Relaxed surfaces of Rb6PdGe4Cl24 (C2/m)

Miller indices refer to the conventional cell with roughly a = 11.9 Å, b = 7.0 Å, c = 23.8 Å, beta = 87.9°. A slab's termination, or an adsorbate's site, needn't be the most stable one. Unless it was free, the lattice is the bulk crystal's, which may come from another functional.

A (001) slab (24 Cl, 4 Ge, 1 Pd and 6 Rb atoms), relaxed in r2SCAN+rVV10:
35
Lattice="6.8885 0 0 3.3061 6.0432 0 0 0 41.4288" pbc="T T F"
Cl 8.864 5.254 7.896
Ge 8.825 5.231 10.009
Cl 3.759 0.129 10.713
Cl 1.918 3.236 10.713
Cl 0.319 0.189 10.773
Cl 2.16 1.28 13.824
Cl 5.436 1.31 13.819
Cl 3.759 4.14 13.819
Rb 7.184 4.259 13.859
Ge 3.792 2.248 15.123
Cl 3.804 0.347 16.481
Cl 2.13 3.171 16.481
Cl 5.377 3.188 16.485
Rb 0.375 0.223 16.595
Rb 3.585 2.125 19.339
Cl 7.01 1.955 19.485
Cl 5.08 5.212 19.485
Pd 0 0 20.714
Cl 5.115 0.831 21.943
Cl 3.184 4.088 21.943
Rb 6.609 3.918 22.089
Rb 9.819 5.821 24.834
Cl 4.817 2.856 24.944
Cl 8.065 2.872 24.947
Cl 6.391 5.697 24.947
Ge 6.402 3.795 26.306
Rb 3.01 1.784 27.57
Cl 6.436 1.903 27.61
Cl 4.758 4.733 27.61
Cl 8.035 4.763 27.605
Cl 8.277 2.807 30.716
Cl 6.435 5.914 30.716
Cl 9.875 5.854 30.655
Ge 1.37 0.812 31.42
Cl 1.331 0.789 33.533
